Relaxed point defects in ZrTi4N (C2/c)

Each is one defect in a periodic cell, named by the atoms that it adds and removes. Nearby atoms may have rearranged, and its site needn't be the most stable one. Unless it was free, the lattice is the bulk crystal's, which may come from another functional.

One Zr vacancy (N12Ti48Zr11, net moment 0.8 μB), relaxed in r2SCAN:
71
Lattice="5.1621 -7.8353 5.5064 5.1621 7.8353 5.5064 -13.3648 0 -0.0259" pbc="T T T"
Ti -8.148 0.44 0.316
Ti -10.812 -0.35 0.858
Ti -9.953 2.256 1.834
Ti -3.313 -0.35 1.863
Ti 0.69 -2.221 2.39
Ti -5.977 0.44 2.405
Ti 0.758 2.975 2.426
N -4.103 -3.91 2.739
N 2.497 -1.258 2.717
N -4.127 1.324 2.722
N 2.579 3.918 2.759
Ti -2.221 -3.088 3.103
Ti -8.946 -0.47 3.066
Ti -2.236 2.108 3.056
Ti 1.789 -4.832 3.641
Ti -4.882 -2.224 3.637
Ti -4.883 2.989 3.639
Ti 1.783 0.441 3.655
Zr -1.145 -5.772 4.116
Zr -7.851 -3.168 4.126
Zr -1.168 -0.524 4.084
Zr -7.818 2.063 4.111
Zr -1.112 4.668 4.101
Ti -4.08 -4.846 4.588
Ti 2.586 -2.225 4.568
Ti -4.056 0.371 4.574
Ti 2.613 3.003 4.612
Ti -4.081 5.611 4.591
Ti -6.742 4.747 5.124
Ti -6.727 -5.727 5.171
Ti -0.043 -3.036 5.159
Ti -6.741 -0.47 5.161
Ti -0.041 2.174 5.197
N -4.836 -6.512 5.505
N 1.823 -3.917 5.494
N -4.865 -1.3 5.493
N 1.827 1.314 5.513
N -4.86 3.926 5.489
N 1.905 6.578 5.536
Ti 3.644 -4.861 5.827
Ti -2.995 -2.144 5.823
Ti 3.687 0.436 5.834
Ti -2.991 3.077 5.804
Ti 3.712 5.615 5.863
Ti 0.991 -5.579 6.393
Ti -5.654 -2.996 6.388
Ti 1.031 -0.38 6.387
Ti -5.653 2.236 6.376
Ti 1.057 4.863 6.406
Zr -1.9 -4.662 6.867
Zr 4.782 -2.115 6.88
Zr -1.9 0.526 6.867
Zr 4.782 3.128 6.88
Zr -1.9 5.744 6.867
Ti 1.853 -2.996 7.346
Ti -4.832 -0.38 7.347
Ti -4.857 4.863 7.328
Ti 1.852 2.236 7.358
Ti -0.806 -2.144 7.91
Ti 5.878 0.436 7.926
Ti -0.81 3.077 7.93
N 1.065 -1.3 8.241
N -5.628 1.314 8.221
Ti -3.759 2.174 8.537
Ti -3.758 -3.036 8.575
Ti 2.94 -0.47 8.573
Ti 6.978 -2.225 9.192
Ti 0.255 0.371 9.16
Zr -2.632 -0.524 9.65
Ti 7.781 0.441 10.105
Ti 5.145 -0.47 10.667

One Ti vacancy (N12Ti47Zr12, net moment 1.2 μB), relaxed in r2SCAN:
71
Lattice="5.1621 -7.8353 5.5064 5.1621 7.8353 5.5064 -13.3648 0 -0.0259" pbc="T T T"
Ti -8.15 0.469 0.323
Ti -10.805 -0.387 0.884
Zr -0.372 0.529 1.317
Ti -3.318 -0.369 1.849
Ti -10.024 2.215 1.858
Ti 0.695 -2.154 2.433
Ti -5.974 0.435 2.406
Ti 0.745 3.049 2.364
N -4.13 1.309 2.731
N 2.567 -1.307 2.769
N 2.584 3.914 2.769
Ti -2.254 2.102 3.049
Ti -2.251 -3.112 3.065
Ti -8.931 -0.462 3.067
Ti 1.776 -4.848 3.648
Ti -4.876 -2.231 3.641
Ti -4.922 2.979 3.631
Ti 1.775 0.385 3.669
Zr -1.163 -5.778 4.109
Zr -7.825 -3.142 4.145
Zr -1.182 -0.526 4.059
Zr -7.847 2.058 4.105
Zr -1.075 4.509 4.245
Ti -4.079 -4.85 4.588
Ti 2.612 -2.248 4.613
Ti -4.081 0.39 4.589
Ti 2.519 2.955 4.633
Ti -4.052 5.577 4.6
Ti -6.716 -5.682 5.151
Ti -0.046 -3.037 5.168
Ti -6.727 -0.48 5.168
Ti -6.743 4.803 5.16
Ti -0.08 7.331 5.164
N -4.854 -6.538 5.489
N 1.805 -3.925 5.499
N -4.843 -1.302 5.498
N 1.884 1.251 5.52
N -4.909 3.921 5.475
N 1.817 6.537 5.5
Ti 3.664 -4.793 5.843
Ti -2.97 -2.144 5.806
Ti 3.756 0.405 5.841
Ti 3.681 5.677 5.824
Ti -3.088 3.065 5.868
Ti 1.007 -5.606 6.381
Ti -5.629 -2.989 6.392
Ti 1.099 -0.407 6.421
Ti -5.688 2.236 6.384
Ti 1.039 4.878 6.403
Zr -1.824 0.58 6.822
Zr -1.912 -4.676 6.859
Zr 4.78 -2.125 6.943
Zr 4.768 3.151 6.869
Zr -1.942 5.741 6.883
Ti -4.81 -0.364 7.34
Ti 1.805 2.177 7.334
Ti -4.857 4.845 7.341
Ti 1.854 -3.034 7.366
Ti -0.796 -2.13 7.901
Ti 5.873 0.454 7.922
Ti -0.876 3.075 7.995
N 1.018 3.882 8.204
N 1.092 -1.334 8.263
N 7.74 1.313 8.257
Ti -3.736 2.143 8.528
Ti -3.758 -3.109 8.583
Ti 2.966 -0.513 8.613
Ti 0.291 0.369 9.119
Ti 6.938 -2.251 9.161
Zr -2.67 -0.526 9.561
Ti 7.752 0.376 10.102

One N vacancy (N11Ti48Zr12), relaxed in r2SCAN:
71
Lattice="5.1621 -7.8353 5.5064 5.1621 7.8353 5.5064 -13.3648 0 -0.0259" pbc="T T T"
Ti -8.169 0.439 0.336
Ti -10.819 -0.401 0.858
Zr -0.394 0.541 1.365
Ti -3.317 -0.379 1.84
Ti -9.943 2.221 1.86
Ti 0.715 -2.153 2.419
Ti -5.981 0.462 2.405
Ti 0.723 3.053 2.429
N -4.104 1.307 2.739
N -10.777 3.901 2.721
N 2.58 -1.289 2.751
Ti -8.916 -0.428 3.028
Ti -2.235 -3.071 3.074
Ti -2.23 2.148 3.073
Ti -4.886 -2.245 3.637
Ti -4.887 2.998 3.635
Ti 1.797 -4.844 3.654
Ti 1.777 0.379 3.652
Zr -1.126 -5.765 4.129
Zr -7.83 -3.143 4.106
Zr -1.138 -0.536 4.112
Zr -7.806 2.079 4.122
Zr -1.146 4.691 4.111
Ti -4.066 -4.823 4.61
Ti 2.607 -2.228 4.602
Ti -4.089 0.38 4.589
Ti 2.61 2.987 4.607
Ti -4.088 5.624 4.601
Ti -6.716 -5.662 5.132
Ti -0.054 -3.078 5.174
Ti -6.732 -0.471 5.152
Ti -0.041 2.166 5.167
Ti -6.727 4.762 5.157
N 1.823 -3.909 5.507
N -4.867 -1.31 5.487
N 1.821 1.306 5.5
N -4.856 3.922 5.487
N 1.819 6.52 5.493
Ti 3.688 -4.76 5.838
Ti -2.996 -2.15 5.817
Ti 3.683 0.446 5.833
Ti -2.991 3.082 5.822
Ti 3.696 5.69 5.826
Ti 1.037 -5.598 6.395
Ti -5.635 -3.012 6.373
Ti 1.032 -0.375 6.393
Ti -5.634 2.232 6.385
Ti 1.035 4.84 6.398
Zr -1.944 -4.708 6.865
Zr 4.788 -2.079 6.889
Zr -1.917 0.533 6.852
Zr 4.78 3.147 6.888
Zr -1.893 5.755 6.868
Ti -4.836 -0.386 7.339
Ti 1.865 2.233 7.348
Ti -4.837 4.857 7.337
Ti 1.848 -2.978 7.355
Ti -0.804 -2.158 7.907
Ti 5.872 0.464 7.927
Ti -0.807 3.04 7.946
N -5.619 1.305 8.235
N 1.062 3.901 8.249
N 1.054 -1.29 8.253
Ti -3.757 -3.065 8.574
Ti 2.919 -0.441 8.571
Ti -3.742 2.15 8.569
Ti 0.22 0.39 9.114
Ti 6.956 -2.246 9.151
Zr -2.617 -0.515 9.615
Ti 7.766 0.374 10.111
Ti 5.115 -0.464 10.668
